Crystal record: Cs2K3NaH4F2 (C2)

Cs2K3NaH4F2 was built from CsNa2H2F (Immm; itself a constructed crystal) by replacing 75% of the Na by K in an ordered pattern.

Method
Our DFT code relaxed the cell in r2SCAN, with our DFT code's soft PAW datasets, plane waves to 500 eV, Gaussian smearing of 0.02 eV. That geometry also served for the hybrid HSE06 (our DFT code). A copy was also relaxed with PBEsol (our DFT code).

Computing times, on virtual CPUs of a shared AMD EPYC server
Method | k-points | One run
r2SCAN (our DFT code) | 4×5×5 | 92 s on 1 CPU
PBEsol (our DFT code) | 4×5×5 | 56 s on 1 CPU
mTASK (VASP) | 4×5×5 | not given
M06-2X (VASP) | 2×3×3 | not given
HSE06 (our DFT code) | 2×3×3 | 56 s on 1 CPU
One run is the wall time to compute the 12-atom cell from scratch, at fixed geometry with those k-points, plus any analysis of its bands, orbitals and charges, which differs between methods.

Structure
The crystal is monoclinic (C2). Its primitive cell in extended XYZ format, in Å:
12
Lattice="-4.0484 5.1364 0 -4.0436 -5.133 0 2.0218 2.5665 6.754" pbc="T T T"
H -2.151 0.012 2.708
H -5.941 -0.008 2.708
H -0.015 2.712 4.237
H -4.034 2.424 4.237
F -4.046 0.002 6.549
F -2.022 -2.566 0.027
Na -4.046 0.002 4.27
K 0 0 4.316
K -2.022 -2.566 2.507
K -2.024 2.568 2.365
Cs -2.022 -2.566 6.659
Cs -2.024 2.568 6.696

Stability
At 0 K, r2SCAN finds it unstable, with imaginary vibration at the zone centre (down to 43i cm⁻¹).

Properties
Property | Method and value
Band gap (eV) | r2SCAN gives 3.55, HSE06 gives 4.21, PBEsol gives 3.08
Formation energy (eV/atom) | r2SCAN gives −1.098, PBEsol gives −0.988
Volume per atom (Å³) | r2SCAN gives 23.39, PBEsol gives 22.77
Harmonic-mean electron mass (m_e) | r2SCAN gives 0.752, PBEsol gives 0.749

In r2SCAN the valence edge is mainly H s. mTASK in the program VASP disagrees on the band gap, giving 7.35 eV. M06-2X typically makes a semiconductor's gap 2.3 eV too wide. The hybrid M06-2X in the program VASP disagrees on the band gap, giving 5.85 eV.